Relaxed structures: F-43m BAs(100) on Pmn21 Ag3PS4(100)

4 cells of BAs(100) on 1 of Ag3PS4(100), with [011] along [001]; the film is strained by +1.4% and −4.0% in the plane and +0.8% along its normal. The learned potential PET-MAD placed the film on the substrate, for up to three pairs of terminations. DFT then relaxed up to 6 Å on each side of the interface, with the rest of the substrate held and the rest of the film rigid, and the same atoms of each slab alone.

The interface (18 Ag, 40 As, 40 B, 6 P and 24 S atoms), relaxed in r2SCAN+rVV10:
128
Lattice="6.4887 0 0 0 6.8547 0 0 0 61.44" pbc="T T F"
S 2.306 4.721 6.899
Ag 2.639 2.482 7.514
S 5.258 5.432 8.232
P 3.236 5.496 8.522
S 2.385 0.536 8.78
Ag 6.286 0.552 9.2
S 2.688 4.559 10.304
Ag 3.548 2.122 10.363
Ag 0.139 4.883 10.473
S 5.987 2.406 10.787
P 0.167 1.339 12.441
S 2.207 1.321 12.441
Ag 3.223 5.852 12.441
S 5.789 6.331 12.441
S 6.021 2.363 14.116
Ag 0.337 4.81 14.127
Ag 3.581 2.045 14.533
S 2.776 4.492 14.544
S 2.545 0.523 16.219
Ag 6.468 1.003 16.219
P 3.411 5.516 16.219
S 5.451 5.534 16.219
Ag 3.581 2.045 17.906
S 2.776 4.492 17.894
S 6.021 2.363 18.323
Ag 0.337 4.81 18.311
P 0.167 1.339 19.998
S 2.207 1.321 19.998
Ag 3.223 5.852 19.998
S 5.789 6.331 19.998
S 6.021 2.363 21.673
Ag 0.337 4.81 21.685
Ag 3.581 2.045 22.09
S 2.776 4.492 22.101
S 5.423 5.871 23.605
S 2.376 0.532 23.714
P 3.402 5.59 23.734
Ag 6.132 1.496 24.133
Ag 0.416 4.266 24.96
Ag 3.492 1.997 25.348
S 2.876 4.544 25.431
S 5.723 2.59 26.453
S 6.123 6.124 26.813
P 0.157 1.036 27.521
S 2.199 1.415 27.596
Ag 3.516 5.923 27.563
S 5.901 1.202 29.485
Ag 2.716 3.019 29.474
As 2.902 5.517 30.05
As 6.101 5.817 30.082
B 4.481 5.841 31.325
B 1.269 5.867 31.28
B 2.038 2.489 31.66
B 3.696 2.481 31.685
As 1.302 0.735 32.446
As 4.437 0.72 32.467
As 1.274 4.208 32.516
As 4.481 4.191 32.533
B 6.118 0.768 33.641
B 6.125 4.131 33.72
B 2.865 0.719 33.773
B 2.873 4.24 33.794
As 6.121 2.442 34.901
As 2.871 2.471 34.92
As 6.119 5.893 34.875
As 2.873 5.906 34.963
B 1.252 2.465 36.141
B 4.496 2.465 36.141
B 1.252 5.892 36.141
B 4.496 5.892 36.141
As 1.252 0.752 37.321
As 4.496 0.752 37.321
As 1.252 4.179 37.321
As 4.496 4.179 37.321
B 2.874 0.751 38.551
B 6.118 0.751 38.551
B 2.874 4.178 38.551
B 6.118 4.178 38.551
As 2.874 2.466 39.73
As 6.118 2.466 39.73
As 2.874 5.893 39.73
As 6.118 5.893 39.73
B 1.252 2.465 40.96
B 4.496 2.465 40.96
B 1.252 5.892 40.96
B 4.496 5.892 40.96
As 1.252 0.752 42.14
As 4.496 0.752 42.14
As 1.252 4.179 42.14
As 4.496 4.179 42.14
B 2.874 0.751 43.37
B 6.118 0.751 43.37
B 2.874 4.178 43.37
B 6.118 4.178 43.37
As 2.874 2.466 44.549
As 6.118 2.466 44.549
As 2.874 5.893 44.549
As 6.118 5.893 44.549
B 1.252 2.465 45.779
B 4.496 2.465 45.779
B 1.252 5.892 45.779
B 4.496 5.892 45.779
As 1.252 0.752 46.959
As 4.496 0.752 46.959
As 1.252 4.179 46.959
As 4.496 4.179 46.959
B 2.874 0.751 48.189
B 6.118 0.751 48.189
B 2.874 4.178 48.189
B 6.118 4.178 48.189
As 2.866 5.894 49.302
As 6.134 5.894 49.301
As 2.859 2.468 49.423
As 6.137 2.467 49.425
B 4.502 5.893 50.443
B 1.256 5.892 50.502
B 1.255 2.467 50.747
B 4.497 2.466 50.655
As 4.498 0.684 51.74
As 4.497 4.253 51.742
As 1.256 0.64 51.865
As 1.253 4.297 51.87
B 2.932 0 52.782
B 6.067 0.013 52.782
B 2.932 4.93 52.782
B 6.063 4.917 52.785
As 3.254 5.893 54.547
As 5.755 5.894 54.541

The strained slab of F-43m BAs(100) alone (40 As and 40 B atoms), relaxed in r2SCAN+rVV10:
80
Lattice="6.4887 0 0 0 6.8547 0 0 0 38.4" pbc="T T F"
As 2.869 5.16 7.106
As 6.114 5.235 7.241
B 1.268 5.836 8.205
B 4.471 5.834 8.206
B 2.052 2.459 8.663
B 3.682 2.459 8.663
As 1.28 0.694 9.357
As 4.455 0.694 9.356
As 1.254 4.144 9.461
As 4.478 4.144 9.463
B 6.112 0.745 10.563
B 2.868 0.702 10.668
B 6.111 4.114 10.669
B 2.866 4.215 10.733
As 2.867 2.44 11.844
As 6.111 2.412 11.829
As 6.112 5.872 11.806
As 2.867 5.89 11.88
B 1.245 2.443 13.067
B 4.489 2.443 13.067
B 1.245 5.87 13.067
B 4.489 5.87 13.067
As 1.245 0.73 14.247
As 4.489 0.73 14.247
As 1.245 4.157 14.247
As 4.489 4.157 14.247
B 2.867 0.729 15.477
B 6.111 0.729 15.477
B 2.867 4.156 15.477
B 6.111 4.156 15.477
As 2.867 2.443 16.656
As 6.111 2.443 16.656
As 2.867 5.871 16.656
As 6.111 5.871 16.656
B 1.245 2.443 17.886
B 4.489 2.443 17.886
B 1.245 5.87 17.886
B 4.489 5.87 17.886
As 1.245 0.73 19.066
As 4.489 0.73 19.066
As 1.245 4.157 19.066
As 4.489 4.157 19.066
B 2.867 0.729 20.296
B 6.111 0.729 20.296
B 2.867 4.156 20.296
B 6.111 4.156 20.296
As 2.867 2.443 21.475
As 6.111 2.443 21.475
As 2.867 5.871 21.475
As 6.111 5.871 21.475
B 1.245 2.443 22.705
B 4.489 2.443 22.705
B 1.245 5.87 22.705
B 4.489 5.87 22.705
As 1.245 0.73 23.885
As 4.489 0.73 23.885
As 1.245 4.157 23.885
As 4.489 4.157 23.885
B 2.867 0.729 25.115
B 6.111 0.729 25.115
B 2.867 4.156 25.115
B 6.111 4.156 25.115
As 2.859 5.872 26.227
As 6.127 5.872 26.227
As 2.852 2.446 26.349
As 6.13 2.445 26.351
B 1.249 5.87 27.427
B 4.495 5.871 27.369
B 4.49 2.444 27.581
B 1.248 2.444 27.673
As 4.492 0.661 28.666
As 4.49 4.231 28.668
As 1.249 0.618 28.791
As 1.246 4.274 28.796
B 2.925 4.908 29.708
B 6.056 4.895 29.711
B 2.925 6.833 29.708
B 6.06 6.845 29.708
As 3.247 5.87 31.473
As 5.748 5.872 31.466

The interface (18 Ag, 40 As, 40 B, 6 P and 24 S atoms), relaxed in r2SCAN+rVV10:
128
Lattice="6.4887 0 0 0 6.8547 0 0 0 60.48" pbc="T T F"
S 2.306 4.721 6.847
Ag 2.639 2.482 7.462
S 5.258 5.432 8.18
P 3.236 5.496 8.47
S 2.385 0.536 8.728
Ag 6.286 0.552 9.148
Ag 3.548 2.122 10.311
S 2.688 4.559 10.252
Ag 0.139 4.883 10.421
S 5.987 2.406 10.735
P 0.167 1.339 12.389
S 2.207 1.321 12.389
Ag 3.223 5.852 12.389
S 5.789 6.331 12.389
S 6.021 2.363 14.064
Ag 0.337 4.81 14.076
Ag 3.581 2.045 14.481
S 2.776 4.492 14.492
S 2.545 0.523 16.167
Ag 6.468 1.003 16.167
P 3.411 5.516 16.167
S 5.451 5.534 16.167
S 2.776 4.492 17.843
Ag 3.581 2.045 17.854
S 6.021 2.363 18.271
Ag 0.337 4.81 18.259
P 0.167 1.339 19.946
S 2.207 1.321 19.946
Ag 3.223 5.852 19.946
S 5.789 6.331 19.946
S 6.021 2.363 21.621
Ag 0.337 4.81 21.633
Ag 3.581 2.045 22.038
S 2.776 4.492 22.05
Ag 0.14 0.638 23.395
S 2.667 0.529 23.811
S 5.484 5.33 23.804
P 3.45 5.467 23.758
Ag 3.673 2.148 25.421
S 6.269 2.209 25.409
S 2.791 4.531 25.48
Ag 0.361 4.757 26.064
Ag 2.959 6.516 27.22
P 6.201 1.422 27.296
S 5.6 6.311 27.528
S 1.718 1.796 27.893
S 4.783 2.621 28.166
Ag 0.889 5.384 29.057
B 2.133 1.943 29.769
B 3.901 2.042 29.814
As 1.453 0.307 30.845
As 1.388 3.62 30.785
As 4.529 0.313 30.85
As 4.471 3.742 30.93
B 6.23 0.329 31.982
B 6.197 3.658 31.994
B 2.986 0.27 32.164
B 2.909 3.74 32.167
As 6.216 5.424 33.195
As 2.935 2.004 33.315
As 6.194 1.996 33.252
As 2.949 5.431 33.316
B 1.315 1.994 34.509
B 4.575 2.001 34.496
B 1.316 5.433 34.493
B 4.598 5.42 34.479
As 1.329 0.285 35.671
As 4.573 0.285 35.671
As 1.329 3.713 35.671
As 4.573 3.713 35.671
B 2.951 0.284 36.901
B 6.195 0.284 36.901
B 2.951 3.712 36.901
B 6.195 3.712 36.901
As 2.951 1.999 38.08
As 6.195 1.999 38.08
As 2.951 5.426 38.08
As 6.195 5.426 38.08
B 1.329 1.998 39.311
B 4.573 1.998 39.311
B 1.329 5.426 39.311
B 4.573 5.426 39.311
As 1.329 0.285 40.49
As 4.573 0.285 40.49
As 1.329 3.713 40.49
As 4.573 3.713 40.49
B 2.951 0.284 41.72
B 6.195 0.284 41.72
B 2.951 3.712 41.72
B 6.195 3.712 41.72
As 2.951 1.999 42.899
As 6.195 1.999 42.899
As 2.951 5.426 42.899
As 6.195 5.426 42.899
B 1.329 1.998 44.13
B 4.573 1.998 44.13
B 1.329 5.426 44.13
B 4.573 5.426 44.13
As 1.329 0.285 45.309
As 4.573 0.285 45.309
As 1.329 3.713 45.309
As 4.573 3.713 45.309
B 2.951 0.284 46.539
B 6.195 0.284 46.539
B 2.951 3.712 46.539
B 6.195 3.712 46.539
As 2.951 1.999 47.718
As 6.195 1.999 47.718
As 2.951 5.426 47.718
As 6.195 5.426 47.718
B 4.572 1.998 48.912
B 1.329 5.426 48.949
B 4.574 5.426 48.925
B 1.33 1.998 48.986
As 4.576 0.303 50.068
As 4.575 3.696 50.07
As 1.331 0.248 50.168
As 1.33 3.751 50.169
B 3.002 0.169 51.337
B 6.149 0.167 51.338
B 3.002 3.833 51.335
B 6.148 3.831 51.337
As 3.003 2.006 52.469
As 6.143 2.004 52.469
As 3.273 5.428 52.663
As 5.877 5.426 52.668
B 1.328 1.965 53.386
B 4.572 1.866 53.62

The strained slab of F-43m BAs(100) alone (40 As and 40 B atoms), relaxed in r2SCAN+rVV10:
80
Lattice="6.4887 0 0 0 6.8547 0 0 0 38.4" pbc="T T F"
B 2.13 1.996 7.457
B 3.779 1.996 7.456
As 1.379 0.244 8.084
As 4.53 0.244 8.083
As 1.379 3.749 8.083
As 4.531 3.748 8.083
B 6.199 0.289 9.263
B 6.199 3.702 9.263
B 2.954 0.28 9.42
B 2.955 3.711 9.42
As 6.199 1.996 10.495
As 6.199 5.423 10.494
As 2.954 1.995 10.588
As 2.954 5.423 10.572
B 1.321 1.996 11.767
B 4.588 1.996 11.767
B 1.32 5.423 11.758
B 4.589 5.423 11.758
As 1.332 0.282 12.94
As 4.577 0.282 12.94
As 1.332 3.709 12.94
As 4.577 3.709 12.94
B 2.954 0.281 14.17
B 6.199 0.281 14.17
B 2.954 3.709 14.17
B 6.199 3.709 14.17
As 2.954 1.996 15.35
As 6.199 1.996 15.35
As 2.954 5.423 15.35
As 6.199 5.423 15.35
B 1.332 1.995 16.58
B 4.577 1.995 16.58
B 1.332 5.422 16.58
B 4.577 5.422 16.58
As 1.332 0.282 17.759
As 4.577 0.282 17.759
As 1.332 3.709 17.759
As 4.577 3.709 17.759
B 2.954 0.281 18.989
B 6.199 0.281 18.989
B 2.954 3.709 18.989
B 6.199 3.709 18.989
As 2.954 1.996 20.169
As 6.199 1.996 20.169
As 2.954 5.423 20.169
As 6.199 5.423 20.169
B 1.332 1.995 21.399
B 4.577 1.995 21.399
B 1.332 5.422 21.399
B 4.577 5.422 21.399
As 1.332 0.282 22.578
As 4.577 0.282 22.578
As 1.332 3.709 22.578
As 4.577 3.709 22.578
B 2.954 0.281 23.808
B 6.199 0.281 23.808
B 2.954 3.709 23.808
B 6.199 3.709 23.808
As 2.954 1.996 24.988
As 6.199 1.996 24.988
As 2.954 5.423 24.988
As 6.199 5.423 24.988
B 4.576 1.995 26.181
B 1.333 5.422 26.218
B 4.577 5.422 26.194
B 1.333 1.994 26.256
As 4.579 0.3 27.337
As 4.579 3.693 27.339
As 1.335 0.245 27.437
As 1.334 3.747 27.438
B 3.006 0.166 28.606
B 6.153 0.164 28.607
B 3.006 3.83 28.605
B 6.152 3.828 28.606
As 3.006 2.003 29.738
As 6.146 2.001 29.738
As 3.277 5.424 29.932
As 5.881 5.422 29.937
B 1.331 1.962 30.655
B 4.576 1.863 30.889
